Relaxed point defects in NbGeIr (F-43m)

Each is one defect in a periodic cell, named by the atoms that it adds and removes. Nearby atoms may have rearranged, and its site needn't be the most stable one. Unless it was free, the lattice is the bulk crystal's, which may come from another functional.

One Nb vacancy (Ge16Ir16Nb15, charge -1, atomic moments summing to 1.6 μB), loosely relaxed in r2SCAN:
47
Lattice="-5.9868 5.9868 -5.9868 5.9868 5.9868 -5.9868 -5.9868 -5.9868 -5.9868" pbc="T T T"
Ge -8.936 3.036 -15.008
Ge -5.981 5.988 -14.975
Ir -4.464 4.469 -13.471
Nb -8.994 2.973 -11.989
Ge -5.99 2.998 -11.974
Nb -5.979 5.987 -11.98
Ge -2.989 5.99 -11.972
Nb -2.982 2.975 -11.938
Ir -4.508 1.508 -10.469
Ir 1.495 1.504 -10.476
Ir -1.507 4.495 -10.471
Ir -4.466 7.506 -10.482
Nb -8.994 -0.009 -9.004
Ge -5.99 0 -8.976
Nb -2.981 0.038 -9.001
Nb -6.014 3.01 -8.967
Ge -3.017 3.019 -8.955
Nb -0.026 2.979 -8.998
Ge 2.967 2.969 -9.005
Nb 3.006 5.949 -8.964
Ge -5.982 5.989 -8.977
Nb -3.007 6.001 -8.964
Ge -0.004 5.992 -8.981
Nb 0.027 9.007 -9.009
Ge -8.934 -3.033 -8.938
Ir -4.465 -1.493 -7.506
Ir -7.494 1.494 -7.494
Ir -1.507 1.506 -7.483
Ir -4.492 4.488 -7.496
Ir 1.477 4.48 -7.497
Ir -1.49 7.503 -7.504
Ir 4.504 7.433 -7.435
Ge -5.982 -2.994 -5.986
Nb -5.98 0.003 -5.989
Ge -2.989 0.003 -5.985
Ge -5.981 3.006 -5.986
Nb -3.009 3.016 -5.98
Ge -0.004 2.993 -5.982
Nb 3.008 3.014 -6.026
Ge -3.04 5.988 -5.987
Nb -0.028 5.988 -5.989
Ge 2.969 5.987 -5.986
Ir -1.508 -1.504 -4.498
Ir -4.465 1.496 -4.471
Ir -1.49 4.472 -4.473
Ir 4.496 4.536 -4.536
Nb 0.03 2.968 -2.971

One Nb vacancy (Ge16Ir16Nb15, charge -3, atomic moments summing to 1.6 μB), relaxed in r2SCAN:
47
Lattice="-5.9868 5.9868 -5.9868 5.9868 5.9868 -5.9868 -5.9868 -5.9868 -5.9868" pbc="T T T"
Ir -4.486 4.489 -13.477
Ge -9.043 0.006 -11.967
Nb -5.988 0.002 -11.973
Ge -2.934 0 -11.968
Ge 0.003 2.918 -11.966
Nb -8.981 2.986 -11.985
Ge -5.984 2.999 -11.974
Nb -2.987 2.981 -11.971
Ge -2.993 5.986 -11.974
Ge -0.001 9.049 -11.966
Ir -4.5 1.505 -10.473
Ir -1.503 4.49 -10.475
Ir -10.394 1.555 -10.436
Ge 0.001 0.003 -9.083
Ge -8.972 -3 -8.971
Ge -2.994 -2.992 -8.98
Nb -8.986 0 -8.998
Ge -5.986 0.002 -8.974
Nb -2.986 0.002 -8.998
Nb -5.999 3.013 -8.963
Ge -3.001 3.004 -8.97
Nb 0.002 2.973 -9.004
Nb -2.999 6 -8.97
Ge 0 5.989 -8.981
Nb 2.998 5.973 -8.971
Nb 0.002 9.003 -9.004
Ir -4.491 -1.496 -7.486
Ir -7.48 1.495 -7.484
Ir -1.501 1.5 -7.49
Ir -4.458 4.482 -7.503
Ir 1.484 4.494 -7.485
Ir -1.485 7.484 -7.487
Ir 4.452 7.494 -7.508
Nb -5.986 -0.003 -5.987
Ge -2.993 0.004 -5.988
Nb 0.001 0.002 -6.008
Nb -2.999 3.007 -5.983
Ge -0.003 2.993 -5.987
Nb 2.994 3.002 -6.003
Ir -1.495 -1.493 -4.497
Ir -4.483 1.497 -4.488
Ir 1.498 1.497 -4.497
Ir 4.417 4.44 -4.463
Ir -1.487 4.485 -4.488
Ge -2.988 -2.988 -2.99
Nb 0.011 2.975 -2.976
Ge 0.001 0.004 -2.949

One Ge vacancy (Ge15Ir16Nb16, charge -4), loosely relaxed in r2SCAN:
47
Lattice="-5.9868 5.9868 -5.9868 5.9868 5.9868 -5.9868 -5.9868 -5.9868 -5.9868" pbc="T T T"
Ir -7.487 1.503 -13.472
Ir -4.485 4.495 -13.483
Nb -6.012 0.025 -11.954
Ge -3.004 0.001 -11.973
Ge -5.982 3.002 -11.975
Nb -2.993 2.993 -11.979
Ge -0.005 2.986 -11.975
Ge -2.983 5.987 -11.972
Nb -8.98 2.993 -11.875
Ir -7.487 -1.493 -10.477
Ir -4.49 1.502 -10.477
Ir -7.43 4.541 -10.533
Ir -1.496 4.484 -10.476
Ir -1.502 10.469 -10.487
Ge -5.984 0.001 -8.974
Nb -2.993 0.001 -8.986
Ge -0.004 0 -8.99
Nb -8.979 0.105 -8.987
Nb -6.096 2.992 -8.988
Ge -2.994 2.994 -8.981
Nb 0.11 2.993 -8.987
Ge -5.983 5.989 -8.989
Nb -2.993 5.984 -8.986
Ge -0.002 5.988 -8.975
Nb 0 8.98 -8.987
Ir -4.485 -1.504 -7.484
Ir -1.494 1.503 -7.495
Ir -4.493 4.483 -7.495
Ir -7.43 1.446 -7.438
Ir 1.443 4.54 -7.438
Nb 2.993 2.992 -6.099
Nb -5.962 -0.025 -5.967
Ge -2.982 0.004 -5.989
Nb 0.026 0.026 -6.017
Ge -5.985 2.987 -5.987
Nb -2.994 2.993 -5.995
Ge -0.002 3.001 -5.987
Ge -3.004 5.985 -5.99
Ir -4.543 -4.541 -4.546
Ir -4.486 1.493 -4.489
Ir 1.501 1.503 -4.5
Nb -2.994 -0.107 -3
Ge -2.993 2.994 -2.994
Nb 0 2.993 -2.999
Ge 2.993 2.994 -2.996
Ir -1.502 1.491 -1.51
Nb -0.026 -0.026 -0.031

One interstitial Nb atom (Ge16Ir16Nb17, charge +1), relaxed in r2SCAN:
49
Lattice="-5.9868 5.9868 -5.9868 5.9868 5.9868 -5.9868 -5.9868 -5.9868 -5.9868" pbc="T T T"
Ge -5.942 5.946 -14.929
Ir -4.523 4.52 -13.488
Ge -8.933 -0.001 -11.972
Nb -8.985 2.987 -11.979
Ge -6.016 2.988 -11.97
Nb -3.073 3.065 -12.041
Ge -2.995 6.016 -11.966
Nb -0.008 5.984 -11.971
Ge 0.003 8.939 -11.968
Nb -2.985 8.982 -11.976
Ir -10.458 1.468 -10.504
Ir -4.509 1.507 -10.488
Nb -1.503 1.5 -10.46
Ir -1.509 4.5 -10.487
Ir -4.485 7.487 -10.477
Ir 1.497 7.478 -10.474
Ir -1.473 10.465 -10.498
Nb -8.971 -0.001 -8.99
Ge -5.992 0.003 -8.988
Ge -8.986 2.984 -8.99
Nb -6.008 2.981 -8.995
Nb -2.977 6.006 -8.994
Ge 0.003 5.99 -8.98
Ge -2.989 8.982 -8.983
Nb -0.003 8.972 -8.986
Nb -3.064 -0.07 -8.919
Ge -3.044 3.038 -8.935
Nb 0.067 3.059 -8.921
Ir -7.487 1.494 -7.494
Ir -1.498 1.495 -7.477
Ir -4.469 4.469 -7.494
Ir 1.548 4.523 -7.451
Ir -1.493 7.482 -7.496
Ir -4.537 -1.53 -7.449
Nb -5.898 5.908 -6.059
Ge -5.95 -2.959 -6.02
Ge -2.999 -0.001 -5.97
Nb -0.014 0.014 -5.974
Nb -2.972 2.971 -5.962
Ge 0.009 2.995 -5.974
Ge 2.961 5.948 -6.021
Nb 0.009 5.989 -5.988
Ir -1.505 -1.501 -4.493
Ir -1.488 4.484 -4.493
Nb -2.99 -0.002 -2.994
Ge 0 0 -3.021
Ge -2.988 2.989 -2.999
Nb 0.002 2.99 -2.994
Ir -1.484 1.484 -1.5

One interstitial Nb atom (Ge16Ir16Nb17, charge +3), loosely relaxed in r2SCAN:
49
Lattice="-5.9868 5.9868 -5.9868 5.9868 5.9868 -5.9868 -5.9868 -5.9868 -5.9868" pbc="T T T"
Ge -5.937 5.933 -14.912
Ir -4.502 4.503 -13.488
Nb -3.081 3.068 -12.066
Nb -5.978 0.003 -11.972
Nb -8.973 2.978 -11.967
Ge -6.022 2.993 -11.976
Ge -2.997 6.025 -11.975
Nb -0.015 5.995 -11.96
Ge 0.002 8.947 -11.97
Nb -2.983 8.979 -11.966
Ir -10.474 1.472 -10.498
Ir -4.485 1.509 -10.488
Nb -1.478 1.5 -10.46
Ir -1.518 4.478 -10.495
Ir -1.483 10.484 -10.485
Nb -8.955 0.01 -9.001
Ge -5.996 0 -8.982
Ge -8.981 2.99 -8.982
Nb -6.008 2.981 -8.996
Nb -2.977 6.008 -9.002
Ge 0.002 5.983 -8.977
Nb 2.997 5.984 -8.974
Ge -2.992 8.97 -8.977
Nb -0.013 8.955 -8.998
Nb -3.073 -0.077 -8.897
Ge -3.041 3.04 -8.928
Nb 0.073 3.062 -8.899
Ir -7.483 1.495 -7.493
Ir -1.506 1.486 -7.483
Ir -4.476 4.476 -7.501
Ir -1.492 7.48 -7.494
Ir -4.515 -1.516 -7.449
Ir 1.537 4.513 -7.443
Nb -5.899 5.907 -6.078
Ge -5.948 -2.949 -6.038
Ge -2.997 0 -5.954
Nb -0.023 0.017 -5.971
Nb -2.972 2.972 -5.971
Ge 0.004 2.989 -5.973
Ge 2.963 5.946 -6.032
Ge -2.947 5.984 -5.99
Ir -1.501 -1.501 -4.492
Ir -4.486 1.492 -4.487
Ir 1.494 1.497 -4.491
Ir -1.488 4.485 -4.494
Ge -0.005 0.007 -3.02
Ge -2.987 2.988 -3.019
Nb -0.005 2.989 -2.998
Ir -1.495 1.496 -1.503

One interstitial Ir atom (Ge16Ir17Nb16, charge +1, atomic moments summing to 2 μB), loosely relaxed in r2SCAN:
49
Lattice="-5.9868 5.9868 -5.9868 5.9868 5.9868 -5.9868 -5.9868 -5.9868 -5.9868" pbc="T T T"
Ge -5.958 5.949 -14.934
Ir -1.499 1.49 -13.462
Ir -4.52 4.515 -13.501
Nb -5.986 0.004 -11.969
Nb -8.982 2.986 -11.97
Ge -5.996 2.998 -11.976
Nb -3.053 3.045 -12.035
Ge -2.995 5.99 -11.977
Nb -0.004 5.986 -11.971
Nb -2.986 8.976 -11.97
Ir -10.468 1.496 -10.481
Ir -4.497 1.491 -10.483
Ir -1.493 4.487 -10.481
Ir -4.488 7.481 -10.48
Ir -1.468 1.498 -10.445
Ge -8.982 -2.988 -8.984
Nb -8.983 0.003 -8.989
Ge -5.999 -0.007 -8.974
Ge -8.969 2.997 -8.975
Nb -5.985 2.985 -8.991
Ge -3.021 3.021 -8.955
Ge -5.984 5.983 -8.988
Nb -2.987 5.984 -8.99
Ge 0.004 5.999 -8.974
Ge -2.995 8.97 -8.973
Nb -0.005 8.977 -8.99
Nb -3.059 -0.063 -8.93
Nb 0.068 3.057 -8.923
Ir -4.523 -1.529 -7.46
Ir -7.483 1.495 -7.486
Ir -1.497 1.496 -7.491
Ir -4.458 4.457 -7.517
Ir 1.532 4.519 -7.458
Ir -1.496 7.481 -7.483
Nb -5.925 5.923 -6.053
Ge -5.96 -2.965 -6.017
Ge -2.995 -0.005 -5.982
Nb -0.004 0.003 -5.991
Ge -5.984 2.984 -5.988
Nb -2.987 2.984 -5.992
Ge 0.003 2.996 -5.978
Ge -2.985 5.982 -5.989
Ge 2.968 5.959 -6.01
Ir -1.497 -1.498 -4.494
Ir -4.486 1.495 -4.492
Ir -1.496 4.487 -4.494
Ir 4.485 4.49 -4.499
Nb -2.982 0.008 -2.997
Nb -0.009 2.98 -2.997

One interstitial Ir atom (Ge16Ir17Nb16, charge +2, atomic moments summing to 1 μB), loosely relaxed in r2SCAN:
49
Lattice="-5.9868 5.9868 -5.9868 5.9868 5.9868 -5.9868 -5.9868 -5.9868 -5.9868" pbc="T T T"
Ge -5.964 5.936 -14.917
Ir -7.482 1.495 -13.462
Ir -1.498 1.491 -13.461
Ir -4.513 4.508 -13.495
Nb -3.038 3.066 -12.05
Ge -8.98 0.005 -11.967
Nb -5.976 0.01 -11.964
Nb -8.991 2.979 -11.964
Ge -5.986 2.988 -11.969
Ge -2.993 5.997 -11.977
Nb -0.003 5.989 -11.973
Nb -2.987 8.973 -11.973
Ir -7.482 -1.49 -10.479
Ir -4.435 1.496 -10.478
Ir -1.483 1.494 -10.472
Ir 1.444 1.493 -10.478
Ir -7.482 4.48 -10.48
Ir -1.495 4.482 -10.479
Ir -4.488 7.482 -10.481
Nb -8.991 0.009 -8.994
Ge -5.987 0.001 -8.981
Ge -8.977 2.989 -8.983
Nb -5.974 2.98 -8.994
Ge -5.986 5.986 -8.994
Nb -2.986 5.989 -8.988
Ge 0.002 6.002 -8.975
Ge -2.993 8.966 -8.974
Nb -0.004 8.973 -8.988
Nb -3.039 -0.077 -8.911
Ge -3.014 3.037 -8.935
Nb 0.049 3.067 -8.91
Ir -4.512 -1.52 -7.467
Ir -7.482 1.494 -7.494
Ir -1.497 1.496 -7.493
Ir -4.465 4.465 -7.51
Ir 1.519 4.508 -7.466
Nb -5.937 5.907 -6.066
Ge -5.96 -2.945 -6.034
Ge -2.993 -0.006 -5.974
Nb -0.002 0.002 -5.986
Ge -5.986 2.977 -5.986
Nb -2.987 2.987 -5.986
Ge 0.001 2.996 -5.97
Ge 2.966 5.939 -6.031
Ir -4.487 1.493 -4.493
Ir 4.486 4.495 -4.498
Nb -2.985 0.003 -3.001
Ge -2.993 2.995 -3.003
Nb -0.005 2.985 -3

One interstitial Ge atom (Ge17Ir16Nb16, charge -2), loosely relaxed in r2SCAN:
49
Lattice="-5.9868 5.9868 -5.9868 5.9868 5.9868 -5.9868 -5.9868 -5.9868 -5.9868" pbc="T T T"
Ir -7.444 4.517 -16.453
Ge -8.918 2.996 -14.968
Ge -5.962 5.969 -14.965
Ge -3.667 8.11 -14.105
Ir -4.446 4.435 -13.467
Nb -8.945 3.005 -12.105
Ge -8.967 0.013 -11.963
Nb -5.967 0.017 -11.961
Ge -5.97 3.003 -11.961
Nb -2.966 2.977 -11.958
Nb -5.893 6.01 -12.001
Ge -2.95 5.953 -11.936
Nb -2.965 8.968 -11.854
Ir -10.528 1.42 -10.553
Ir -7.364 4.569 -10.561
Ir -4.476 1.514 -10.462
Ir -1.486 4.492 -10.479
Ir -4.448 7.478 -10.426
Nb -8.942 -0.135 -8.973
Ge -5.972 0.014 -8.973
Nb -2.969 0.019 -8.999
Nb -6.041 2.996 -8.982
Ge -3.018 2.994 -8.979
Nb -0.056 2.997 -8.978
Ge -5.971 5.978 -8.987
Nb -2.964 5.968 -8.963
Ge 0.033 6.009 -8.987
Nb 0.035 8.98 -8.984
Ir -7.443 -4.475 -7.462
Ir -4.449 -1.49 -7.539
Ir -1.488 1.497 -7.485
Ir -4.478 4.475 -7.499
Ir -1.452 7.458 -7.501
Ir -7.374 1.42 -7.413
Ir 1.445 4.568 -7.405
Ge -5.958 -2.991 -6.002
Nb -5.903 -0.019 -5.972
Ge -2.949 0.036 -6.019
Ge -5.975 2.988 -5.997
Nb -2.965 3.012 -6.008
Ge 0.03 2.986 -5.965
Nb -5.968 5.97 -6.007
Ge 3.012 5.983 -5.993
Ir -4.453 1.55 -4.5
Ir -1.451 4.475 -4.523
Ge -3.627 -2.161 -3.833
Nb -2.967 0.121 -3.01
Ge -2.931 2.99 -2.996
Nb 0.035 2.994 -2.997

Nb in place of one Ir atom (Ge16Ir15Nb17, charge +4), loosely relaxed in r2SCAN:
48
Lattice="-5.9868 5.9868 -5.9868 5.9868 5.9868 -5.9868 -5.9868 -5.9868 -5.9868" pbc="T T T"
Ir -7.383 4.492 -16.435
Ge -8.963 2.995 -14.967
Nb -3.112 5.999 -14.982
Ge -5.985 5.729 -14.715
Ir -1.567 7.474 -13.509
Ir -7.548 1.495 -13.427
Ir -4.447 4.411 -13.398
Ge -2.976 5.97 -11.963
Nb -2.94 9.01 -11.951
Ge -9.139 0.037 -11.927
Nb -6.029 0.03 -11.935
Ge -2.956 0.041 -11.921
Ge -6.022 2.962 -11.937
Nb -2.955 2.959 -11.947
Nb -5.961 5.934 -11.896
Ir -7.552 -1.46 -10.471
Ir -4.498 1.492 -10.472
Nb 0.419 1.503 -10.458
Ir -1.397 4.464 -10.501
Ir -4.446 7.475 -10.476
Ge -5.941 5.977 -9.059
Ge -8.962 -3.005 -8.966
Ge -6.024 0.025 -9.001
Nb -2.955 0.018 -9.005
Ge -2.964 2.943 -9.018
Nb -6.031 2.954 -9.01
Ge 2.823 2.951 -9.013
Nb -2.942 5.949 -9.001
Ge 0.048 6.069 -8.969
Nb 0.028 8.896 -8.932
Nb -0.083 3.291 -8.67
Ir -4.449 -1.432 -7.556
Ir -4.431 4.389 -7.578
Ir -7.383 -4.471 -7.472
Ir -1.401 1.462 -7.495
Ir 1.561 4.589 -7.377
Nb -6.044 5.7 -6.265
Ge -5.981 -2.756 -6.233
Nb -3.107 -3.014 -5.969
Ge -2.978 -0.001 -5.99
Nb -5.962 0.067 -6.031
Ge -5.942 2.904 -5.986
Nb -2.944 2.966 -6.017
Ge 0.046 2.993 -5.891
Ir -1.565 -1.545 -4.49
Ir -4.447 1.491 -4.49
Nb 0.025 3.034 -3.069
Nb -2.939 0.015 -2.957

Nb in place of one Ir atom (Ge16Ir15Nb17, charge +3, atomic moments summing to 0.9 μB), relaxed in r2SCAN:
48
Lattice="-5.9868 5.9868 -5.9868 5.9868 5.9868 -5.9868 -5.9868 -5.9868 -5.9868" pbc="T T T"
Nb -4.942 6.981 -16.035
Ir -7.506 1.509 -13.458
Ir -4.495 4.567 -13.542
Nb -5.982 0.023 -11.992
Ge -2.993 0.056 -11.985
Ge -6.023 3.004 -11.978
Nb -3.02 3.047 -12.032
Ge -2.99 6.046 -11.982
Ge -9.052 -0.001 -11.904
Ge -0.013 2.91 -11.885
Ir -1.447 -1.431 -10.49
Ir -4.495 1.535 -10.512
Ir -1.522 4.54 -10.514
Nb -5.976 -2.971 -8.991
Ge -2.995 -2.983 -8.961
Ge -5.939 0.014 -8.982
Nb -3.094 0.041 -9.015
Ge 2.901 2.908 -8.985
Nb -5.988 3.015 -9.005
Ge -2.985 3.009 -9.024
Nb -2.983 6.009 -8.994
Ge 0.001 6.033 -8.991
Nb 0.029 8.902 -9.02
Nb -8.766 -0.027 -8.933
Nb -0.038 3.18 -8.95
Ge -0.478 -0.443 -8.527
Ir -4.49 -1.524 -7.459
Ir -7.424 1.541 -7.461
Ir -1.462 1.499 -7.528
Ir -4.471 4.481 -7.549
Ir 1.518 4.545 -7.472
Nb -5.974 0.007 -5.998
Ge -3.003 -0.025 -5.986
Ge -5.939 3.019 -5.991
Nb -2.957 3.001 -6.034
Ge 0.04 3.001 -6.002
Nb 3.034 3.045 -5.996
Nb -3.105 -3.097 -5.896
Nb 0.028 0.038 -5.9
Ir -1.534 -1.522 -4.508
Ir -4.466 1.498 -4.525
Ir 1.518 1.533 -4.495
Ir -1.441 4.481 -4.529
Ge -0.004 0.014 -3.051
Ge -2.996 3.016 -3.054
Nb -2.994 0.003 -3.019
Ir -1.536 1.536 -1.567
Nb -0.055 -0.017 -0.222

Nb in place of one Ge atom (Ge15Ir16Nb17, charge +3, atomic moments summing to 1.7 μB), loosely relaxed in r2SCAN:
48
Lattice="-5.9868 5.9868 -5.9868 5.9868 5.9868 -5.9868 -5.9868 -5.9868 -5.9868" pbc="T T T"
Ir -4.504 4.479 -13.461
Nb -11.962 0.006 -11.973
Ge -8.962 0.004 -11.972
Ge -5.988 2.97 -11.977
Nb -2.995 2.993 -11.976
Ge -3.008 5.993 -11.979
Nb -0.017 5.991 -11.987
Ge 0.001 9.001 -11.971
Ir -1.485 -1.484 -10.472
Ir -4.479 1.485 -10.493
Ir -1.509 4.502 -10.494
Ir -7.527 4.442 -10.437
Nb -8.982 -0.096 -8.986
Ge -5.987 -0.002 -9.005
Nb -2.994 0 -8.986
Ge -0.004 -0.002 -8.96
Nb -8.975 2.992 -8.992
Nb -5.878 2.995 -8.985
Ge -2.993 2.995 -8.977
Nb -0.11 2.992 -8.985
Nb -2.995 5.988 -8.987
Ge -0.005 5.992 -9.003
Nb -0.002 8.981 -8.986
Ge 2.992 8.98 -8.98
Ir -7.473 -4.479 -7.474
Ir -4.504 -1.485 -7.5
Ir -7.528 1.547 -7.541
Ir -1.511 1.483 -7.475
Ir 1.542 4.436 -7.544
Ir -4.476 4.503 -7.475
Ir -1.486 7.472 -7.5
Nb -2.994 -2.994 -6.091
Ge -5.989 -2.969 -5.991
Ge -3.011 -0.002 -5.984
Nb -0.016 -0.008 -5.987
Nb -2.995 2.993 -5.989
Ge -0.005 2.975 -5.984
Nb 0.014 5.981 -5.999
Ge 3.005 5.984 -5.991
Nb 2.994 2.993 -5.9
Ir -4.507 1.504 -4.506
Ir 1.48 1.484 -4.488
Ir -1.485 4.48 -4.505
Ir -4.447 -4.441 -4.448
Ge 0.001 0.004 -2.973
Nb -2.992 0.093 -2.998
Nb -0.002 2.993 -2.998
Ge 2.991 2.994 -2.999

Nb in place of one Ge atom (Ge15Ir16Nb17, charge -1), relaxed in r2SCAN:
48
Lattice="-5.9868 5.9868 -5.9868 5.9868 5.9868 -5.9868 -5.9868 -5.9868 -5.9868" pbc="T T T"
Ir -7.486 1.501 -13.473
Ir -4.489 4.491 -13.479
Ge -9.002 0.018 -11.958
Nb -6.014 0.014 -11.966
Ge -5.979 2.999 -11.98
Nb -2.995 2.993 -11.991
Ge -0.011 2.988 -11.981
Nb -5.959 6.002 -11.995
Ge -2.973 6.003 -11.991
Ir -4.465 1.481 -10.498
Ir 1.439 1.507 -10.466
Ir -7.429 4.479 -10.467
Ir -1.524 4.505 -10.498
Nb -8.98 -0.007 -8.988
Ge -5.98 -0.006 -8.98
Nb -2.996 -0.013 -8.985
Ge -0.014 -0.007 -8.986
Nb -5.892 2.994 -8.984
Ge -2.994 2.995 -8.98
Nb -0.096 2.993 -8.985
Nb -2.993 5.999 -8.985
Ge -0.009 5.995 -8.981
Nb -0.002 8.98 -8.987
Ir -4.489 -1.502 -7.487
Ir -7.43 1.506 -7.503
Ir -1.526 1.48 -7.472
Ir -4.462 4.507 -7.472
Ir 1.442 4.481 -7.503
Nb -2.994 -2.994 -5.99
Nb -5.961 -0.016 -5.979
Ge -2.973 -0.016 -5.972
Ge -5.981 2.991 -5.983
Nb -2.994 2.993 -5.981
Ge -0.007 2.996 -5.983
Nb 2.992 2.993 -5.991
Ge 2.971 5.973 -6.004
Nb 5.955 5.97 -6.008
Ir -4.49 1.495 -4.494
Ir 1.499 1.499 -4.5
Ir -1.498 4.491 -4.494
Ir 4.486 4.487 -4.499
Nb -2.995 -2.993 -2.996
Nb -2.996 0.007 -3.001
Ge 0.011 0.01 -2.999
Ge -2.994 2.994 -2.995
Nb 0 2.993 -3
Ge 2.993 2.994 -2.996
Ir -1.5 1.495 -1.505

Nb in place of one Ge atom (Ge15Ir16Nb17, charge -3), loosely relaxed in r2SCAN:
48
Lattice="-5.9868 5.9868 -5.9868 5.9868 5.9868 -5.9868 -5.9868 -5.9868 -5.9868" pbc="T T T"
Ir -7.49 1.505 -13.474
Ir -4.485 4.491 -13.485
Ge -5.975 3.012 -11.982
Nb -2.996 2.993 -11.981
Ge -0.013 2.976 -11.982
Nb -5.946 6.022 -12.015
Ge -2.974 5.985 -11.972
Nb -2.994 8.978 -12.017
Nb -6.027 0.032 -11.947
Ir -7.49 -1.494 -10.475
Ir 1.424 1.44 -10.537
Ir -4.482 1.501 -10.478
Ir -1.509 4.483 -10.476
Ir -7.408 4.556 -10.546
Nb -8.977 0.039 -8.984
Ge -5.977 -0.006 -8.968
Nb -2.997 0 -8.987
Ge -0.015 -0.008 -9
Nb -8.974 2.995 -8.981
Nb -6.006 2.988 -8.987
Ge -2.997 2.994 -8.982
Nb 0.011 2.998 -8.983
Ge -5.974 5.998 -8.998
Nb -2.993 5.985 -8.986
Ge -0.011 5.996 -8.969
Nb -0.001 8.979 -8.986
Ir -4.485 -1.506 -7.488
Ir -1.509 1.503 -7.496
Ir -4.483 4.485 -7.494
Ir -7.405 1.43 -7.42
Ir 1.417 4.549 -7.428
Nb -2.992 -2.991 -5.952
Nb -5.948 -0.036 -5.958
Ge -2.971 0.005 -5.991
Ge -5.976 2.981 -5.978
Nb -2.994 2.993 -5.995
Ge -0.012 3.007 -5.979
Ge -3.021 5.986 -5.989
Ge 2.971 5.988 -5.988
Nb 5.943 5.953 -6.026
Ir -4.486 1.494 -4.488
Ir 1.501 1.504 -4.499
Ir 4.484 4.484 -4.499
Nb -2.996 -0.038 -3.002
Ge -2.994 2.993 -2.995
Nb -0.002 2.994 -3
Ge 2.993 2.994 -2.997
Ir -1.503 1.494 -1.509

Nb in place of one Ge atom (Ge15Ir16Nb17, charge -2, atomic moments summing to 0.9 μB), loosely relaxed in r2SCAN:
48
Lattice="-5.9868 5.9868 -5.9868 5.9868 5.9868 -5.9868 -5.9868 -5.9868 -5.9868" pbc="T T T"
Ir -7.488 1.504 -13.473
Ir -4.487 4.492 -13.483
Ge -9.005 0.008 -11.967
Nb -6.021 0.025 -11.955
Ge -5.976 3.007 -11.982
Nb -2.995 2.993 -11.987
Ge -0.013 2.981 -11.983
Nb -5.951 6.013 -12.006
Ge -2.972 5.995 -11.982
Ir -7.488 -1.495 -10.477
Ir -4.473 1.492 -10.487
Ir 1.426 1.468 -10.507
Ir -7.414 4.52 -10.508
Ir -1.516 4.494 -10.487
Nb -8.978 0.018 -8.987
Ge -5.977 -0.007 -8.973
Nb -2.996 -0.008 -8.985
Ge -0.015 -0.009 -8.994
Nb -5.946 2.991 -8.986
Ge -2.994 2.994 -8.981
Nb -0.043 2.996 -8.984
Nb -2.993 5.993 -8.986
Ge -0.011 5.997 -8.974
Nb -0.001 8.979 -8.987
Ir -4.486 -1.505 -7.486
Ir -7.413 1.466 -7.46
Ir -1.516 1.491 -7.484
Ir -4.472 4.496 -7.483
Ir 1.423 4.521 -7.46
Nb -2.993 -2.994 -5.968
Nb -5.953 -0.026 -5.968
Ge -2.971 -0.006 -5.98
Ge -5.978 2.986 -5.98
Nb -2.994 2.993 -5.987
Ge -0.011 3.002 -5.98
Nb 2.992 2.993 -6.014
Ge 2.971 5.98 -5.996
Nb 5.948 5.96 -6.019
Ir -4.488 1.494 -4.49
Ir 1.5 1.503 -4.5
Ir 4.484 4.484 -4.5
Nb -2.994 -2.992 -2.995
Nb -2.997 -0.018 -3
Ge 0.013 0.012 -3.006
Ge -2.994 2.994 -2.995
Nb -0.001 2.993 -3
Ge 2.993 2.994 -2.996
Ir -1.502 1.494 -1.508

Ir in place of one Nb atom (Ge16Ir17Nb15, charge +4, atomic moments summing to 1.8 μB), loosely relaxed in r2SCAN:
48
Lattice="-5.9868 5.9868 -5.9868 5.9868 5.9868 -5.9868 -5.9868 -5.9868 -5.9868" pbc="T T T"
Ir -7.415 4.549 -16.474
Nb -5.968 3.017 -14.94
Ge -2.938 2.976 -14.908
Ge -5.981 5.992 -14.882
Ir -7.455 1.515 -13.478
Ir -4.465 4.488 -13.455
Ir -1.543 7.485 -13.51
Ge -8.943 0 -11.973
Nb -9.01 2.956 -12.014
Ge -5.978 3.005 -11.96
Ge -2.999 6.001 -11.962
Nb -2.987 8.974 -12.011
Ge -3.137 0.038 -11.935
Nb -2.965 3.015 -11.947
Ir 1.381 1.4 -10.573
Ir -7.454 -1.503 -10.462
Ir -4.495 1.516 -10.459
Ir -1.508 4.505 -10.463
Ge 2.91 2.917 -9.055
Ge -5.931 6.009 -9.118
Nb -5.968 -2.966 -8.957
Ge -2.939 -2.936 -8.999
Nb -9.008 -0.039 -9.018
Ge -5.978 0.011 -8.967
Nb -2.965 0.027 -8.962
Nb -6.022 2.992 -8.982
Nb -0.039 2.966 -9.009
Nb -2.964 6.009 -8.951
Ge 0.011 5.997 -8.988
Ge -3.013 3.037 -8.935
Ir -4.463 -1.479 -7.487
Ir -1.508 1.511 -7.471
Ir 1.478 4.456 -7.518
Ir -7.415 -4.494 -7.422
Ir -4.486 4.528 -7.445
Ir 5.068 5.1 -6.879
Ge -5.98 -2.907 -5.98
Nb -5.99 0.004 -5.992
Ge -2.998 0.009 -5.972
Nb -0.006 -0.006 -5.986
Ge -5.933 2.858 -5.964
Nb -2.962 3.023 -5.965
Ge 0.011 2.983 -5.975
Nb -0.009 5.984 -5.992
Ir -1.545 -1.538 -4.489
Ir -4.456 1.513 -4.455
Ir 1.527 1.53 -4.477
Nb -2.987 -0.039 -2.999
